Relaxed surfaces of TiW3N16Si8K (P-6m2)

Miller indices refer to the conventional cell with roughly a = 5.8 Å, c = 12.0 Å. A slab's termination, or an adsorbate's site, needn't be the most stable one. Unless it was free, the lattice is the bulk crystal's, which may come from another functional.

A (0001) slab (2 K, 32 N, 16 Si, 2 Ti and 6 W atoms), relaxed in r2SCAN+rVV10:
58
Lattice="5.795 0 0 0 10.0372 0 0 0 27.4828" pbc="T T F"
K 0 10.031 8.011
N 1.439 0.827 10.241
N 4.356 0.827 10.241
N 0 3.336 10.234
N 2.897 3.34 10.239
N 1.448 5.859 10.247
N 4.347 5.859 10.247
N 0 8.381 10.249
N 2.897 8.375 10.251
Si 0 1.689 10.835
Si 2.897 1.68 10.777
Si 1.449 4.183 10.783
Si 4.346 4.183 10.783
Si 0 6.685 10.775
Si 2.897 6.686 10.797
Si 1.458 9.196 10.848
Si 4.337 9.196 10.848
N 0 1.665 12.52
N 2.897 1.66 12.489
N 1.443 4.176 12.49
N 4.352 4.176 12.49
N 0 6.704 12.49
N 2.897 6.708 12.503
N 1.45 9.203 12.533
N 4.345 9.203 12.533
W 1.444 2.512 13.735
W 4.351 2.512 13.735
W 0 5.014 13.721
Ti 2.897 5.019 13.714
W 1.453 7.531 13.748
W 4.342 7.531 13.748
Ti 0 0 13.769
W 2.897 10.032 13.762
N 1.447 4.185 14.949
N 4.348 4.185 14.949
N 0 1.689 14.98
N 2.897 1.686 14.993
N 0 6.679 14.994
N 2.897 6.684 14.963
N 1.455 9.194 14.993
N 4.34 9.194 14.993
Si 1.44 4.177 16.635
Si 4.355 4.177 16.635
Si 2.897 6.708 16.648
Si 0 1.667 16.686
Si 2.897 1.666 16.708
Si 0 6.699 16.706
Si 1.448 9.202 16.7
Si 4.347 9.202 16.7
N 1.449 0.841 17.235
N 4.346 0.841 17.235
N 0 3.356 17.231
N 2.897 3.363 17.234
N 1.458 5.846 17.242
N 4.337 5.846 17.242
N 0 8.358 17.244
N 2.897 8.355 17.248
K 2.897 5.013 19.472

A (11-21) slab (4 K, 64 N, 32 Si, 4 Ti and 12 W atoms), relaxed in r2SCAN+rVV10 with the first 46 atoms held:
116
Lattice="10.0372 0 0 5.0186 12.2698 0 0 0 27.0741" pbc="T T F"
W 5.014 10.217 11.422
Ti 10.037 10.217 11.422
N 6.691 11.437 11.718
N 11.714 11.411 11.712
N 5.851 6.473 12.01
N 10.869 6.476 11.996
Si 1.673 0.836 12.124
Si 6.698 0.787 12.112
Si 4.179 7.036 12.134
Si 9.198 7.034 12.145
N 3.354 1.348 12.248
N 8.364 1.341 12.247
N 4.18 8.682 12.537
N 9.199 8.681 12.543
K 5.019 3.74 12.83
W 7.53 9.874 12.833
W 12.549 9.876 12.826
N 9.199 11.068 13.123
N 14.218 11.069 13.117
N 3.354 6.133 13.411
N 8.364 6.139 13.413
Si 4.179 0.444 13.525
Si 9.198 0.446 13.515
Si 11.71 6.644 13.535
Si 6.698 6.693 13.547
N 5.851 1.007 13.649
N 0.832 1.004 13.663
N 6.695 8.339 13.947
N 11.71 8.313 13.941
Ti 5.019 9.533 14.237
W 10.033 9.533 14.237
N 6.695 10.726 14.527
N 11.71 10.753 14.534
N 5.851 5.792 14.812
N 10.869 5.789 14.826
Si 1.679 0.103 14.928
Si 6.691 0.152 14.939
Si 9.198 6.352 14.95
Si 4.179 6.35 14.96
N 3.346 0.657 15.062
N 8.373 0.663 15.064
N 4.18 7.997 15.358
N 9.199 7.998 15.352
K 10.037 3.056 15.645
W 7.53 9.192 15.641
W 12.549 9.19 15.649
N 3.315 7.433 7.837
N 8.332 7.317 7.89
N 6.563 9.648 8.129
Si 6.882 8.03 8.169
Si 11.89 8.046 8.171
N 11.535 9.678 8.198
Ti 5.184 10.859 8.624
W 10.083 10.879 8.714
N 6.538 12.191 8.717
N 11.537 12.184 8.78
K 9.123 4.575 8.887
N 10.851 7.145 9.233
N 5.836 7.152 9.24
Si 4.159 7.649 9.261
Si 9.185 7.684 9.282
Si 1.873 1.329 9.494
Si 6.857 1.371 9.504
N 3.315 2.091 9.52
N 8.329 2.083 9.503
N 4.113 9.374 9.687
N 9.149 9.366 9.677
W 7.494 10.58 9.931
W 12.51 10.556 9.988
N 14.143 11.755 10.247
N 9.154 11.782 10.267
N 3.355 6.837 10.633
N 8.371 6.839 10.638
Si 4.154 1.211 10.657
Si 9.181 1.196 10.665
Si 6.693 7.311 10.744
N 0.815 1.657 10.846
Si 11.724 7.318 10.752
N 5.837 1.68 10.872
N 6.684 9.017 11.121
N 11.716 9.02 11.107
N 9.209 10.401 15.943
N 14.227 10.385 15.932
N 8.339 5.458 16.207
N 3.297 5.554 16.259
Si 9.187 12.081 16.326
Si 14.214 12.054 16.347
N 0.832 0.284 16.441
N 5.84 0.343 16.438
Si 6.652 5.893 16.4
Si 11.649 6.033 16.453
N 6.669 7.616 16.774
N 11.649 7.714 16.898
W 4.994 8.817 17.045
Ti 10.05 8.913 17.068
N 6.64 9.984 17.359
N 11.723 10.11 17.386
N 5.751 5.074 17.56
N 10.772 5.125 17.569
Si 4.345 5.926 17.587
Si 9.262 5.724 17.662
Si 6.606 11.694 17.817
Si 11.68 11.802 17.817
N 8.292 12.214 17.841
N 8.339 0.006 17.851
K 5.237 2.509 18.408
N 4.071 7.351 18.407
W 7.757 8.413 18.368
W 12.878 8.869 18.472
N 8.497 6.741 18.712
Si 9.342 11.323 18.9
N 9.021 9.696 18.972
Si 14.227 11.314 19.048
N 5.74 11.78 19.231
N 10.742 12.113 19.167
N 13.264 10.144 19.759

A (10-10) slab (3 K, 48 N, 24 Si, 3 Ti and 9 W atoms), relaxed in r2SCAN+rVV10 with the first 32 atoms held:
87
Lattice="5.795 0 0 0 11.9228 0 0 0 30.6158" pbc="T T F"
W 0 0 12.803
Ti 2.897 0 12.799
K 2.897 5.961 12.799
N 1.446 1.228 13.637
N 4.349 1.228 13.637
Si 1.443 2.923 13.638
Si 4.352 2.923 13.638
Si 1.443 9 13.638
Si 4.352 9 13.638
N 1.446 10.695 13.637
N 4.349 10.695 13.637
N 0 3.493 14.471
N 2.897 3.499 14.463
N 0 8.43 14.471
N 2.897 8.424 14.463
W 1.445 0 15.306
W 4.35 0 15.306
N 0 1.228 16.141
N 2.897 1.256 16.144
Si 0 2.923 16.138
Si 2.897 2.973 16.144
Si 0 9 16.138
Si 2.897 8.95 16.144
N 0 10.695 16.141
N 2.897 10.667 16.144
N 1.442 3.499 16.985
N 4.353 3.499 16.985
N 1.442 8.424 16.985
N 4.353 8.424 16.985
Ti 0 0 17.817
W 2.897 0 17.822
K 0 5.961 17.817
Ti 0 0 7.819
W 2.897 0 7.887
N 1.463 1.293 8.414
N 4.332 1.293 8.414
N 1.463 10.63 8.414
N 4.332 10.63 8.414
Si 1.385 3.071 8.528
Si 4.41 3.071 8.528
Si 1.385 8.851 8.528
Si 4.41 8.851 8.528
N 2.897 3.473 9.414
N 2.897 8.45 9.414
N 0 3.485 9.544
N 0 8.438 9.544
W 1.422 0 10.237
W 4.373 0 10.237
N 0 1.238 11.125
N 2.897 1.217 11.06
Si 2.897 2.933 11.078
Si 2.897 8.99 11.078
N 0 10.685 11.125
N 2.897 10.706 11.06
Si 0 2.976 11.159
Si 0 8.947 11.159
N 1.468 3.47 11.973
N 4.327 3.47 11.973
N 1.468 8.453 11.973
N 4.327 8.453 11.973
N 1.464 1.182 18.69
N 4.331 1.182 18.69
Si 1.452 2.939 18.686
Si 4.343 2.939 18.686
Si 1.452 8.984 18.686
Si 4.343 8.984 18.686
N 1.464 10.74 18.69
N 4.331 10.74 18.69
N 0 3.48 19.411
N 2.897 3.465 19.422
N 0 8.443 19.411
N 2.897 8.458 19.422
W 1.453 0 20.502
W 4.342 0 20.502
N 2.897 1.248 21.117
N 0 1.267 21.072
N 0 10.656 21.072
N 2.897 10.675 21.117
Si 2.897 3.029 21.207
Si 0 3.069 21.224
Si 0 8.854 21.224
Si 2.897 8.894 21.207
N 1.459 3.588 21.84
N 4.336 3.588 21.84
N 1.459 8.335 21.84
N 4.336 8.335 21.84
K 2.897 5.961 22.771

A (11-22) slab (4 K, 64 N, 32 Si, 4 Ti and 12 W atoms), relaxed in r2SCAN+rVV10 with the first 54 atoms held:
116
Lattice="10.0372 0 0 0 13.2565 0 0 0 27.7468" pbc="T T F"
N 0.832 4.413 11.682
N 5.851 4.406 11.695
K 5.019 1.562 11.916
Si 4.179 4.931 11.936
Si 9.198 4.926 11.946
Ti 0 8.19 11.916
W 5.014 8.19 11.916
Si 4.179 11.45 11.895
Si 9.198 11.454 11.885
N 0.832 11.967 12.149
N 5.851 11.974 12.136
N 1.676 9.295 12.453
N 6.691 9.319 12.465
N 4.18 6.453 12.679
N 9.199 6.451 12.684
N 3.354 3.776 12.992
N 8.364 3.782 12.995
Si 1.673 4.25 13.222
Si 6.698 4.295 13.244
W 2.512 7.558 13.215
W 7.53 7.555 13.222
Si 1.679 10.819 13.193
Si 6.691 10.864 13.215
N 3.346 11.331 13.442
N 8.373 11.337 13.445
N 4.18 8.663 13.753
N 9.199 8.66 13.758
N 1.673 5.794 13.973
N 6.695 5.819 13.985
N 0.832 3.14 14.301
N 5.851 3.146 14.288
K 0 0.295 14.522
Si 9.198 3.664 14.542
Ti 5.019 6.923 14.522
W 10.033 6.923 14.522
Si 4.179 10.188 14.491
Si 9.198 10.183 14.501
Si 4.179 3.659 14.552
N 0.832 10.707 14.742
N 5.851 10.701 14.755
N 6.695 8.028 15.059
N 1.673 8.053 15.071
N 4.18 5.184 15.29
N 9.199 5.187 15.285
N 3.346 2.516 15.601
N 8.373 2.51 15.598
Si 1.679 3.028 15.85
Si 6.691 2.983 15.828
W 2.512 6.288 15.828
W 7.53 6.292 15.821
Si 1.673 9.597 15.821
Si 6.698 9.552 15.799
N 8.364 10.065 16.048
N 3.354 10.071 16.051
N 8.341 6.143 7.826
N 3.327 6.213 7.816
Si 1.856 6.727 8.259
Si 6.891 6.74 8.263
N 1.506 8.318 8.645
N 6.555 8.327 8.575
N 0.829 5.633 9.124
N 5.844 5.654 9.131
Si 4.169 6.133 9.252
Si 9.19 6.103 9.253
Ti 5.186 9.396 9.309
W 0.044 9.364 9.397
N 1.508 10.644 9.739
N 6.553 10.69 9.667
N 4.118 7.723 10.04
N 9.156 7.679 10.034
N 3.358 5.042 10.425
N 8.371 5.007 10.434
K 9.274 1.978 10.466
W 7.506 8.84 10.527
Si 1.693 5.505 10.633
Si 6.699 5.491 10.629
W 2.472 8.807 10.582
Si 6.907 11.874 10.737
Si 1.888 11.903 10.758
N 3.354 12.603 10.952
N 8.358 12.631 10.966
N 4.122 9.914 11.095
N 9.157 9.935 11.111
N 1.682 7.078 11.358
N 6.689 7.071 11.367
N 4.185 7.404 16.355
N 9.203 7.395 16.381
N 6.687 4.541 16.614
N 0.819 1.87 16.745
N 1.657 4.557 16.666
N 5.823 1.905 16.813
Si 9.416 2.583 17.006
Si 4.379 2.667 17.004
Ti 0.024 5.628 17.144
W 4.983 5.633 17.099
Si 4.161 8.949 17.124
Si 9.19 8.976 17.122
K 5.417 12.433 17.108
N 0.818 9.435 17.308
N 5.834 9.431 17.309
N 6.601 6.735 17.673
N 1.655 6.78 17.727
N 9.007 3.754 18.093
N 4.081 3.898 18.09
W 7.739 5.123 18.396
W 2.84 5.361 18.51
Si 6.585 8.316 18.488
Si 1.598 8.383 18.508
N 3.288 8.813 18.624
N 8.262 8.815 18.599
N 8.635 6.245 19.541
Si 4.165 7.675 19.617
Si 9.245 7.8 19.577
N 5.71 8.104 19.879
N 0.702 8.296 19.901
N 3.256 6.327 20.023

A (10-11) slab (3 K, 48 N, 24 Si, 3 Ti and 9 W atoms), relaxed in r2SCAN+rVV10 with the first 31 atoms held:
87
Lattice="5.795 0 0 2.8975 12.936 0 0 0 29.4228" pbc="T T F"
N 2.897 10.824 12.392
N 5.795 10.848 12.406
Si 2.897 12.387 13.046
Si 1.443 6.023 13.1
Si 4.352 6.023 13.1
Si 5.795 12.431 13.072
Ti 2.897 9.042 13.46
W 5.795 9.04 13.464
N 2.897 5.171 13.637
N 5.795 5.174 13.647
N 4.349 7.585 13.756
N 7.241 7.585 13.756
N 4.339 12.59 14.051
N 7.251 12.59 14.051
N 4.349 9.849 14.709
N 7.241 9.849 14.709
Si 2.897 5.004 15.391
Si 5.795 5.053 15.404
Si 4.352 11.41 15.368
Si 7.238 11.41 15.368
K 5.795 1.6 15.773
W 4.35 8.069 15.771
W 7.24 8.069 15.771
N 1.442 4.193 15.961
N 4.353 4.193 15.961
N 2.897 6.587 16.057
N 5.795 6.613 16.064
N 2.897 11.621 16.352
N 5.795 11.612 16.357
N 2.897 8.901 17.031
N 5.795 8.877 17.017
N 2.897 12.623 7.808
Si 5.795 1.465 8.226
Si 2.897 1.979 8.413
Si 4.407 7.989 8.395
Si 7.183 7.989 8.395
N 4.355 9.664 8.936
N 7.235 9.664 8.936
Ti 5.795 11.048 8.945
W 2.897 11.176 8.892
N 2.897 7.231 8.999
N 5.795 7.17 9.116
N 1.479 1.555 9.4
N 4.316 1.555 9.4
N 4.345 11.845 10.137
N 7.245 11.845 10.137
Si 2.897 7 10.744
Si 1.447 0.504 10.764
Si 4.348 0.504 10.764
Si 5.795 6.942 10.803
W 4.346 10.012 11.117
W 7.244 10.012 11.117
K 2.897 3.551 11.291
N 1.466 6.149 11.348
N 4.329 6.149 11.348
N 2.897 8.572 11.408
N 5.795 8.544 11.453
N 5.795 0.645 11.751
N 2.897 0.658 11.754
Si 1.461 4.052 17.737
Si 4.334 4.052 17.737
Si 2.897 10.511 17.746
Si 5.795 10.478 17.729
W 2.897 7.105 18.091
Ti 5.795 7.108 18.149
N 2.897 3.233 18.166
N 5.795 3.221 18.192
N 1.431 5.635 18.445
N 4.364 5.635 18.445
N 4.35 10.614 18.631
N 7.24 10.614 18.631
N 4.337 7.842 19.364
N 7.253 7.842 19.364
Si 5.795 2.426 19.778
Si 2.897 2.907 19.947
Si 4.35 9.54 20.13
Si 7.24 9.54 20.13
N 1.48 2.117 20.355
N 4.315 2.117 20.355
N 2.897 4.602 20.519
W 1.585 6.105 20.53
W 4.21 6.105 20.53
N 2.897 9.775 20.889
N 5.795 9.78 20.891
K 5.795 12.632 21.14
N 5.795 5.77 21.433
N 2.897 6.992 21.522

A (11-22) slab (4 K, 64 N, 32 Si, 4 Ti and 12 W atoms), relaxed in r2SCAN+rVV10:
116
Lattice="10.0372 0 0 0 13.2565 0 0 0 29.0563" pbc="T T F"
N 8.203 8.758 7.659
N 0.689 7.06 7.92
Si 9.213 7.522 8.195
N 3.248 6.243 9.128
N 8.318 6.297 9.151
Si 1.678 6.797 9.246
W 7.892 9.782 9.163
Si 6.754 6.729 9.573
N 9.177 11.161 9.609
N 6.549 8.362 9.851
N 1.568 8.287 10.202
K 1.496 2.579 10.518
N 0.81 5.63 10.456
N 5.799 5.659 10.452
Si 4.071 6.161 10.537
W 0.02 9.445 10.649
Ti 5.033 9.433 10.648
Si 9.224 6.111 10.666
Si 9.455 12.403 10.709
N 6.62 10.581 10.877
N 0.795 13.245 10.906
N 4.146 7.749 11.314
N 1.626 10.58 11.277
N 9.163 7.702 11.381
N 3.328 5.047 11.737
N 8.342 5.046 11.747
W 7.491 8.845 11.831
Si 6.693 12.053 11.798
Si 1.665 5.559 11.949
W 2.447 8.857 11.902
Si 1.747 12.228 11.89
Si 6.672 5.483 11.969
N 8.371 12.454 12.074
N 3.311 12.704 12.265
N 9.158 9.892 12.437
N 4.162 9.975 12.356
N 1.671 7.098 12.713
N 6.674 7.08 12.657
N 0.839 4.433 13.044
N 5.832 4.415 13.039
Si 4.132 11.552 13.128
K 4.945 1.47 13.244
Si 4.163 4.932 13.243
W 4.989 8.209 13.177
Ti 10.032 8.171 13.235
Si 9.223 11.439 13.229
Si 9.194 4.889 13.274
N 5.864 11.913 13.365
N 0.805 11.962 13.491
N 6.694 9.302 13.711
N 1.664 9.287 13.77
N 9.187 6.438 14.027
N 4.162 6.479 13.978
N 3.335 3.811 14.32
N 8.374 3.807 14.337
W 7.522 7.543 14.527
W 2.503 7.571 14.529
Si 1.683 10.859 14.483
Si 6.679 10.855 14.484
Si 1.66 4.258 14.572
Si 6.702 4.254 14.574
N 3.355 11.306 14.72
N 8.353 11.303 14.737
N 4.168 8.676 15.029
N 9.18 8.635 15.078
N 1.676 5.812 15.346
N 6.682 5.827 15.287
N 5.824 3.151 15.566
N 0.845 3.2 15.691
K 9.964 0.387 15.812
Si 4.205 3.675 15.828
Ti 5.013 6.942 15.822
Si 4.176 10.225 15.782
Si 9.182 10.181 15.813
Si 9.151 3.561 15.928
W 10.007 6.904 15.879
N 0.813 10.699 16.018
N 5.858 10.681 16.012
N 6.69 8.015 16.343
N 1.656 8.034 16.399
N 4.139 5.221 16.62
N 9.181 5.138 16.7
N 8.329 2.41 16.791
N 3.352 2.659 16.983
Si 1.653 9.631 17.087
Si 6.684 9.555 17.107
Si 6.766 2.885 17.166
W 2.472 6.269 17.225
W 7.465 6.257 17.155
Si 1.674 3.06 17.258
N 3.324 10.068 17.309
N 8.346 10.066 17.319
N 4.144 7.412 17.676
N 9.164 7.364 17.742
N 6.645 4.534 17.779
N 5.813 1.869 18.15
N 1.602 4.533 18.179
Si 4.437 2.711 18.348
Ti 0.014 5.681 18.408
W 5.039 5.668 18.408
Si 4.205 9.002 18.391
Si 9.089 8.952 18.519
K 6.515 12.534 18.539
N 0.78 9.454 18.605
N 5.829 9.483 18.6
N 6.586 6.826 18.854
N 1.53 6.752 19.205
N 4.158 3.953 19.448
Si 1.735 8.385 19.483
Si 6.696 8.317 19.81
W 2.873 5.332 19.893
N 3.299 8.816 19.906
N 8.267 8.871 19.928
Si 4.194 7.591 20.861
N 5.708 8.053 21.137
N 3.185 6.356 21.397

A (11-20) slab (4 K, 64 N, 32 Si, 4 Ti and 12 W atoms), relaxed in r2SCAN+rVV10 with the first 58 atoms held:
116
Lattice="10.0372 0 0 0 11.9228 0 0 0 25.7085" pbc="T T F"
W 2.512 0 10.689
W 7.53 0 10.681
N 4.18 1.228 10.688
N 9.199 1.228 10.682
Si 4.179 2.923 10.69
Si 9.198 2.923 10.679
N 0.832 3.499 10.692
N 5.851 3.499 10.677
N 0.832 8.424 10.692
N 5.851 8.424 10.677
Si 4.179 9 10.69
Si 9.198 9 10.679
N 4.18 10.695 10.688
N 9.199 10.695 10.682
Ti 0 0 12.133
W 5.014 0 12.133
N 1.676 1.228 12.133
N 6.691 1.256 12.133
Si 1.679 2.923 12.133
Si 6.691 2.973 12.133
N 3.346 3.493 12.133
N 8.373 3.499 12.133
K 0 5.961 12.133
N 3.346 8.43 12.133
N 8.373 8.424 12.133
Si 1.679 9 12.133
Si 6.691 8.95 12.133
N 1.676 10.695 12.133
N 6.691 10.667 12.133
W 2.512 0 13.578
W 7.53 0 13.586
N 4.18 1.228 13.579
N 9.199 1.228 13.585
Si 4.179 2.923 13.577
Si 9.198 2.923 13.588
N 0.832 3.499 13.575
N 5.851 3.499 13.589
N 0.832 8.424 13.575
N 5.851 8.424 13.589
Si 4.179 9 13.577
Si 9.198 9 13.588
N 4.18 10.695 13.579
N 9.199 10.695 13.585
Ti 5.019 0 15.031
W 10.033 0 15.031
N 6.695 1.228 15.031
N 1.673 1.256 15.031
Si 6.698 2.923 15.031
Si 1.673 2.973 15.031
N 3.354 3.499 15.031
N 8.364 3.493 15.031
K 5.019 5.961 15.031
N 3.354 8.424 15.031
N 8.364 8.43 15.031
Si 1.673 8.95 15.031
Si 6.698 9 15.031
N 1.673 10.667 15.031
N 6.695 10.695 15.031
N 3.835 1.372 7.504
N 8.903 1.435 7.453
N 8.903 10.487 7.453
N 3.835 10.551 7.504
N 0.816 3.558 7.846
N 0.816 8.365 7.846
W 2.591 0 7.871
W 7.764 0 7.853
N 5.776 3.582 7.874
N 5.776 8.341 7.874
Si 4.316 2.867 7.988
Si 9.359 2.951 7.975
Si 9.359 8.972 7.975
Si 4.316 9.056 7.988
W 10.002 0 9.144
N 6.644 1.221 9.149
N 6.644 10.702 9.149
Ti 5.002 0 9.193
N 1.613 1.241 9.248
Si 1.637 3.022 9.184
Si 6.661 2.97 9.161
K 5.053 5.961 9.205
Si 1.637 8.9 9.184
Si 6.661 8.953 9.161
N 1.613 10.682 9.248
N 3.323 3.486 9.274
N 8.335 3.487 9.261
N 3.323 8.437 9.274
N 8.335 8.436 9.261
N 5.839 3.5 16.448
N 5.839 8.423 16.448
W 7.482 0 16.507
N 9.127 1.214 16.528
N 4.137 1.254 16.522
Si 4.157 2.995 16.543
Si 9.176 2.957 16.527
N 0.809 3.486 16.465
N 0.809 8.437 16.465
Si 4.157 8.927 16.543
Si 9.176 8.966 16.527
N 4.137 10.669 16.522
N 9.127 10.708 16.528
W 2.489 0 16.568
Si 1.874 2.84 17.706
Si 6.866 2.878 17.704
Si 6.866 9.045 17.704
Si 1.874 9.083 17.706
W 5.051 0 17.814
N 3.311 3.598 17.848
K 9.715 5.961 17.814
N 3.311 8.324 17.848
Ti 0.161 0 17.909
N 8.338 3.576 17.854
N 8.338 8.347 17.854
N 1.52 1.298 18.137
N 6.527 1.285 18.055
N 1.52 10.625 18.137
N 6.527 10.637 18.055

A (10-11) slab (3 K, 48 N, 24 Si, 3 Ti and 9 W atoms), relaxed in r2SCAN+rVV10 with the first 41 atoms held:
87
Lattice="5.795 0 0 2.8975 12.936 0 0 0 30.3872" pbc="T T F"
Si 1.443 6.023 12.406
Si 4.352 6.023 12.406
Si 2.897 12.387 12.352
Si 5.795 12.431 12.377
Ti 2.897 9.042 12.766
W 5.795 9.04 12.77
N 2.897 5.171 12.942
N 5.795 5.174 12.952
N 4.349 7.585 13.062
N 7.241 7.585 13.062
N 4.339 12.59 13.356
N 7.251 12.59 13.356
N 4.349 9.849 14.015
N 7.241 9.849 14.015
Si 2.897 5.004 14.696
Si 5.795 5.053 14.71
Si 4.352 11.41 14.673
Si 7.238 11.41 14.673
K 5.795 1.6 15.078
W 4.35 8.069 15.076
W 7.24 8.069 15.076
N 1.442 4.193 15.267
N 4.353 4.193 15.267
N 2.897 6.587 15.362
N 5.795 6.613 15.37
N 2.897 11.621 15.657
N 5.795 11.612 15.662
N 2.897 8.901 16.336
N 5.795 8.877 16.323
Si 1.454 4.076 17.031
Si 4.341 4.076 17.031
Si 5.795 10.44 16.977
Si 2.897 10.484 17.003
W 2.897 7.093 17.395
Ti 5.795 7.095 17.391
N 2.897 3.227 17.578
N 5.795 3.224 17.568
N 1.452 5.638 17.687
N 4.343 5.638 17.687
N 4.353 10.643 17.982
N 7.236 10.643 17.982
Si 4.403 7.868 7.634
Si 7.187 7.868 7.634
N 4.33 9.551 8.228
N 7.26 9.551 8.228
W 2.897 10.949 8.249
Ti 5.795 10.977 8.195
N 2.897 7.145 8.307
N 5.795 7.096 8.407
N 4.327 11.919 9.244
N 7.263 11.919 9.244
Si 1.449 0.621 10
Si 4.346 0.621 10
Si 2.897 7.006 10.047
Si 5.795 6.934 10.096
K 2.897 3.584 10.254
W 4.373 10.028 10.407
W 7.217 10.028 10.407
N 1.466 6.163 10.658
N 4.329 6.163 10.658
N 5.795 8.546 10.744
N 2.897 8.591 10.697
N 2.897 0.599 11.069
N 5.795 0.588 11.054
N 2.897 10.818 11.651
N 5.795 10.834 11.695
N 4.329 7.839 18.648
N 7.261 7.839 18.648
Si 4.344 9.484 19.325
Si 7.246 9.484 19.325
Si 2.897 2.95 19.354
Si 5.795 2.915 19.37
N 1.46 2.198 19.779
N 4.335 2.198 19.779
W 1.461 6.031 19.843
W 4.334 6.031 19.843
N 2.897 4.634 19.916
N 5.795 4.639 19.894
N 2.897 9.651 20.222
N 5.795 9.669 20.215
K 5.795 12.874 20.591
N 5.795 6.962 20.84
N 2.897 6.931 20.898
Si 2.897 8.554 21.68
Si 5.795 8.552 21.672
N 4.35 8.729 22.464
N 7.24 8.729 22.464

A (11-23) slab (5 K, 80 N, 40 Si, 5 Ti and 15 W atoms), relaxed in r2SCAN+rVV10 with the first 75 atoms held:
145
Lattice="10.0372 0 0 5.0186 14.7551 0 0 0 30.2247" pbc="T T F"
W 5.014 6.22 12.183
Ti 10.037 6.22 12.183
N 3.354 1.686 12.463
N 8.364 1.691 12.467
N 4.18 4.376 12.627
N 9.199 4.372 12.632
Si 4.179 9.432 12.738
Si 9.198 9.439 12.729
Si 1.673 2.111 12.773
Si 6.698 2.152 12.802
N 6.691 7.235 12.922
N 11.714 7.213 12.906
N 5.851 9.906 13.068
N 10.869 9.897 13.079
W 2.512 5.369 13.35
W 7.53 5.364 13.357
K 5.019 12.744 13.353
N 0.832 0.828 13.639
N 5.851 0.837 13.627
N 1.673 3.499 13.784
N 6.695 3.521 13.8
Si 6.691 8.622 13.934
Si 11.716 8.582 13.905
Si 4.179 1.295 13.977
Si 9.198 1.301 13.969
N 4.18 6.361 14.075
N 9.199 6.357 14.079
N 3.346 9.042 14.24
N 8.373 9.048 14.244
Ti 5.019 4.513 14.524
W 10.033 4.513 14.524
N 8.364 14.739 14.808
N 13.391 14.734 14.804
N 4.18 2.666 14.974
N 9.199 2.669 14.969
Si 1.679 0.445 15.144
Si 6.691 0.404 15.114
Si 4.179 7.732 15.071
Si 9.198 7.725 15.08
N 6.695 5.506 15.248
N 11.71 5.528 15.264
N 5.851 8.19 15.421
N 10.869 8.199 15.409
W 2.512 3.658 15.698
W 7.53 3.662 15.692
K 10.037 11.037 15.695
N 5.851 13.885 15.969
N 10.869 13.876 15.98
N 1.676 1.814 16.142
N 6.691 1.792 16.126
Si 6.698 6.875 16.246
Si 11.71 6.915 16.275
Si 9.198 14.35 16.31
Si 14.216 14.343 16.319
N 4.18 4.651 16.421
N 9.199 4.654 16.416
N 3.354 7.341 16.586
N 8.364 7.335 16.582
W 5.014 2.806 16.865
Ti 10.037 2.806 16.865
N 8.373 13.027 17.145
N 13.383 13.032 17.149
N 4.18 0.962 17.31
N 9.199 0.959 17.315
Si 4.179 6.018 17.421
Si 9.198 6.025 17.412
Si 6.691 13.452 17.455
Si 11.716 13.493 17.485
N 1.676 3.799 17.589
N 6.691 3.821 17.605
N 5.851 6.492 17.75
N 10.869 6.483 17.762
W 2.512 1.955 18.033
W 7.53 1.951 18.039
K 5.019 9.33 18.036
N 3.332 5.008 7.805
N 8.348 4.958 7.8
Si 1.857 5.415 8.335
Si 6.891 5.429 8.342
N 6.556 6.935 8.947
N 5.843 4.218 9.009
N 10.867 4.206 9.004
N 11.549 6.921 8.99
Si 9.185 4.629 9.197
Si 4.168 4.656 9.202
Ti 5.18 7.864 9.829
W 10.098 7.82 9.908
N 3.356 3.39 10.169
N 8.369 3.39 10.178
N 9.158 6.069 10.237
N 4.117 6.093 10.258
N 6.552 9.074 10.417
Si 1.687 3.783 10.46
Si 6.702 3.775 10.451
N 11.548 9.032 10.471
W 7.497 7.106 10.935
W 2.475 7.062 10.979
N 5.854 2.543 11.337
N 10.872 2.54 11.329
N 11.722 5.226 11.444
N 6.684 5.222 11.451
Si 4.191 2.988 11.616
Si 9.201 2.979 11.62
N 4.121 8.065 11.68
N 9.156 8.088 11.689
Si 6.908 10.057 11.674
Si 11.927 10.083 11.699
N 13.391 10.739 12.023
N 8.358 10.762 12.038
K 9.326 13.385 12.002
N 5.823 12.207 18.233
N 10.849 12.197 18.176
N 1.677 0.097 18.499
N 6.68 0.099 18.553
Si 6.671 5.207 18.625
Si 11.695 5.171 18.592
Si 9.411 12.878 18.556
Si 14.42 12.938 18.557
N 9.201 2.939 18.745
N 4.185 2.944 18.782
N 3.32 5.641 18.896
N 8.355 5.638 18.913
Ti 5.042 1.065 19.193
W 10.006 1.068 19.187
Si 9.153 4.309 19.761
Si 4.146 4.371 19.773
N 9.019 13.845 19.837
N 1.587 2.084 19.914
N 14.085 13.916 19.862
N 6.658 2.092 19.989
N 5.813 4.799 20.058
N 10.82 4.785 20.052
W 2.699 0.372 20.381
W 7.864 0.56 20.512
K 9.902 7.286 20.754
Si 1.546 3.472 21.008
Si 6.584 3.521 21.035
N 8.278 3.947 21.223
N 3.218 3.961 21.203
N 3.483 1.261 21.792
Si 9.162 2.624 21.983
Si 4.173 2.764 21.997
N 8.243 1.242 22.191
N 10.694 3.047 22.339
N 5.678 3.186 22.385
